Relaxed surfaces of YFe5P3 (Pnma)

Miller indices refer to the conventional cell with roughly a = 12.1 Å, b = 3.7 Å, c = 10.6 Å. A slab's termination, or an adsorbate's site, needn't be the most stable one. Unless it was free, the lattice is the bulk crystal's, which may come from another functional.

A (001) slab (40 Fe, 24 P and 8 Y atoms), relaxed in r2SCAN:
72
Lattice="3.6248 0 0 0 12.2958 0 0 0 36.5214" pbc="T T F"
P 0.906 4.643 7.574
Fe 2.719 6.244 8.044
Fe 0.906 2.412 8.191
Fe 2.719 3.805 8.978
P 2.719 1.38 9.081
P 0.906 7.617 9.1
Y 2.719 9.775 9.266
Fe 0.906 0.1 9.536
Fe 0.906 5.347 9.82
Fe 2.719 6.955 10.568
Y 0.906 2.565 11.149
P 0.906 10.788 11.143
Fe 2.719 0.042 11.202
P 2.719 4.725 11.179
Fe 0.906 8.47 11.436
Fe 0.906 5.853 12.547
Fe 2.719 10.034 12.451
P 2.719 7.65 12.731
P 2.719 1.494 13.031
Fe 0.906 11.982 13.216
Fe 2.719 3.904 13.347
Fe 0.906 2.341 14.296
P 0.906 4.687 14.642
Fe 2.719 6.201 14.593
Y 0.906 8.694 14.629
P 2.719 10.869 14.618
Fe 2.719 0.796 15.183
Fe 0.906 11.497 15.958
P 0.906 1.42 16.521
Y 2.719 3.594 16.519
P 2.719 7.617 16.509
Fe 0.906 6.102 16.554
Fe 2.719 9.95 16.849
Fe 0.906 8.389 17.829
Fe 2.719 0.283 17.943
P 0.906 10.795 18.11
P 0.906 4.648 18.412
Fe 2.719 6.43 18.579
Fe 0.906 2.241 18.693
Fe 2.719 3.802 19.673
P 2.719 1.469 20.012
P 0.906 7.568 20.001
Y 2.719 9.742 20.002
Fe 0.906 12.25 19.968
Fe 0.906 5.35 20.564
Fe 2.719 6.943 21.339
Fe 2.719 0.053 21.928
Y 0.906 2.546 21.892
P 2.719 4.722 21.904
P 0.906 10.835 21.88
Fe 0.906 8.489 22.226
Fe 2.719 10.052 23.175
Fe 0.906 5.834 23.305
P 2.719 7.642 23.491
P 2.719 1.502 23.791
Fe 0.906 12.001 23.975
Fe 2.719 3.887 24.071
Fe 0.906 2.323 25.085
Fe 2.719 6.19 25.32
P 2.719 10.873 25.343
P 0.906 4.64 25.378
Y 0.906 8.712 25.373
Fe 2.719 0.807 25.953
Fe 0.906 11.495 26.702
Fe 0.906 6.248 26.985
Y 2.719 3.627 27.256
P 0.906 1.469 27.421
P 2.719 7.527 27.44
Fe 2.719 9.952 27.544
Fe 0.906 8.56 28.331
Fe 2.719 0.095 28.477
P 0.906 10.791 28.947

A (100) slab (20 Fe, 12 P and 4 Y atoms), relaxed in r2SCAN:
36
Lattice="3.6248 0 0 0 10.7492 0 0 0 26.5595" pbc="T T F"
Y 0.906 9.819 7.822
Fe 0.906 6.651 8.096
Fe 0.906 2.286 8.305
P 2.719 7.938 8.542
P 2.719 0.937 8.601
P 0.906 4.462 8.632
Fe 2.719 5.749 9.385
Fe 2.719 3.027 9.933
Fe 2.719 9.801 10.151
Fe 0.906 0.964 10.279
Fe 0.906 7.711 10.563
Fe 0.906 4.975 10.928
P 2.719 6.312 11.604
P 0.906 2.827 11.704
P 0.906 9.786 11.678
Fe 2.719 4.095 12.53
Fe 2.719 8.477 12.465
Y 2.719 0.928 12.789
Y 0.906 6.303 13.771
Fe 0.906 9.469 14.03
Fe 0.906 3.103 14.095
P 2.719 4.411 14.882
P 2.719 8.201 14.855
P 0.906 0.937 14.956
Fe 2.719 10.349 15.632
Fe 2.719 2.337 15.996
Fe 2.719 6.339 16.281
Fe 0.906 4.427 16.409
Fe 0.906 8.401 16.627
Fe 0.906 0.374 17.175
P 2.719 9.837 17.927
P 0.906 2.563 18.018
P 0.906 6.312 17.959
Fe 2.719 7.66 18.255
Fe 2.719 1.277 18.464
Y 2.719 4.444 18.738

A (102) slab (60 Fe, 36 P and 12 Y atoms, net moment 0.1 μB), relaxed in r2SCAN with the first 47 atoms held:
108
Lattice="3.6248 0 0 0 26.8382 0 0 0 30.5887" pbc="T T F"
Fe 0.906 17.21 11.962
P 2.719 26.739 12.226
Fe 0.906 21.604 12.388
P 2.719 3.214 12.528
Fe 2.719 9.183 12.575
Y 2.719 12.278 12.674
P 2.719 6.929 12.956
Fe 0.906 1.507 13.076
Y 0.906 24.747 13.089
Fe 2.719 15.714 13.43
Y 2.719 19.312 13.416
P 0.906 10.292 13.55
Y 0.906 4.943 13.831
Fe 0.906 8.038 13.931
P 0.906 14.007 13.978
Fe 2.719 22.455 14.117
P 0.906 17.32 14.279
Fe 2.719 0.011 14.543
P 0.906 21.055 14.714
Fe 2.719 2.632 14.816
Fe 0.906 11.918 15.204
P 2.719 24.53 15.244
Fe 2.719 9.824 15.305
P 0.906 1.243 15.439
Fe 2.719 6.985 15.366
Fe 2.719 13.742 15.473
Fe 0.906 15.51 15.675
Fe 2.719 17.283 15.756
P 2.719 4.712 15.992
Fe 0.906 19.051 15.957
Fe 0.906 22.968 16.125
Fe 0.906 25.807 16.065
P 0.906 8.263 16.186
Fe 2.719 20.875 16.226
Fe 0.906 3.322 16.615
P 2.719 11.738 16.716
Fe 0.906 5.944 16.887
P 2.719 15.472 17.151
Fe 0.906 10.337 17.313
P 2.719 18.785 17.452
Fe 2.719 24.754 17.499
Y 2.719 1.011 17.599
P 2.719 22.501 17.88
Y 0.906 13.481 18.014
Fe 0.906 17.079 18
Y 2.719 8.045 18.341
P 0.906 25.864 18.475
Fe 2.719 20.32 7.767
Y 2.719 23.537 7.911
P 2.719 18.053 8.002
P 0.906 21.562 8.388
Y 2.719 3.718 8.614
Fe 2.719 0.11 8.777
Y 0.906 16.156 8.932
P 0.906 25.312 8.949
Fe 0.906 19.255 8.97
P 0.906 1.73 9.202
P 0.906 5.497 9.582
Fe 2.719 6.909 9.562
Fe 2.719 11.279 9.926
P 2.719 9.038 10.217
Fe 2.719 13.905 10.225
Fe 0.906 23.165 10.247
P 0.906 12.545 10.313
Fe 2.719 21.051 10.348
Fe 2.719 18.252 10.427
Fe 2.719 25 10.564
Fe 2.719 1.715 10.834
Fe 0.906 26.783 10.75
Fe 0.906 3.485 11.012
P 2.719 16.01 11.059
Fe 0.906 7.422 11.214
Fe 0.906 10.249 11.169
P 0.906 19.542 11.243
Fe 2.719 5.287 11.304
Fe 0.906 14.606 11.73
P 2.719 22.987 11.764
Fe 2.719 4.482 18.372
Y 0.906 20.519 18.744
P 0.906 2.762 18.92
Fe 0.906 23.603 18.91
Fe 2.719 11.165 19.021
P 0.906 6.067 19.18
Fe 2.719 15.595 19.445
P 0.906 9.783 19.607
Fe 2.719 18.162 19.711
Fe 0.906 0.679 20.129
Fe 2.719 25.392 20.23
P 2.719 13.235 20.34
Fe 2.719 22.558 20.267
Fe 2.719 2.499 20.421
P 0.906 16.776 20.531
Fe 0.906 4.285 20.606
Fe 2.719 6.07 20.675
Fe 0.906 11.775 20.699
Fe 0.906 14.536 20.747
Fe 0.906 7.838 20.862
P 2.719 20.255 21.066
Fe 2.719 9.644 21.153
Fe 0.906 18.914 21.187
P 0.906 23.777 21.255
Fe 0.906 21.543 21.499
P 2.719 0.496 21.856
Fe 0.906 25.917 21.883
P 2.719 4.293 22.221
P 2.719 7.655 22.46
Fe 0.906 5.965 22.651
Y 0.906 2.286 22.81

A (101) slab (40 Fe, 24 P and 8 Y atoms, net moment 0.7 μB), relaxed in r2SCAN with the first 30 atoms held:
72
Lattice="3.6248 0 0 0 16.3319 0 0 0 31.0991" pbc="T T F"
P 0.906 3.182 12.447
Fe 2.719 10.408 12.52
Fe 2.719 14.491 12.564
Fe 0.906 8.588 12.814
Fe 2.719 6.841 13.155
P 0.906 15.842 13.16
Fe 0.906 5.126 13.612
P 2.719 12.457 13.607
Fe 2.719 3.38 13.953
Fe 0.906 1.56 14.247
Fe 0.906 13.808 14.202
P 2.719 8.785 14.319
P 2.719 5.536 15.031
Y 0.906 10.827 15.041
Fe 2.719 15.926 14.974
Fe 0.906 7.323 15.356
P 2.719 1.844 15.743
Fe 2.719 13.237 15.888
P 0.906 14.703 16.285
Y 0.906 3.897 16.454
Fe 0.906 0.688 16.734
Fe 2.719 8.921 16.676
Fe 2.719 6.339 17.207
P 2.719 11.258 17.17
P 0.906 7.784 17.689
Fe 0.906 12.703 17.652
Fe 2.719 2.022 18.125
Fe 0.906 10.121 18.183
Y 2.719 15.145 18.405
P 2.719 4.339 18.574
P 2.719 11.064 7.825
Fe 2.719 6.242 7.991
P 0.906 7.632 8.099
Y 0.906 13.082 8.384
Fe 0.906 9.928 8.682
Fe 2.719 1.894 8.929
P 2.719 4.15 8.885
P 0.906 0.644 9.428
Fe 2.719 15.588 9.378
Fe 0.906 5.605 9.576
Fe 0.906 3.069 10.093
Fe 2.719 11.274 10.167
Y 2.719 8.069 10.277
P 2.719 13.575 10.483
Fe 0.906 15.052 10.907
P 0.906 10.099 11.034
Fe 2.719 4.651 11.368
Y 2.719 1.144 11.73
P 0.906 6.436 11.731
Fe 0.906 12.369 11.803
Fe 0.906 5.803 18.99
P 0.906 0.871 19.135
Fe 2.719 11.712 19.513
Y 2.719 8.236 19.811
P 0.906 13.492 19.814
Fe 0.906 3.138 19.882
P 0.906 10.277 20.506
Fe 2.719 1.138 20.64
Fe 2.719 5.208 20.67
Fe 0.906 15.641 20.899
Fe 2.719 13.856 21.246
P 0.906 6.598 21.3
Fe 0.906 12.166 21.731
P 2.719 3.205 21.948
Fe 2.719 10.481 22.115
Fe 0.906 4.537 22.163
Fe 0.906 8.727 22.246
P 2.719 15.789 22.523
Fe 2.719 7.17 22.696
Y 0.906 1.469 23.001
Fe 0.906 14.256 23.194
P 2.719 12.571 23.257
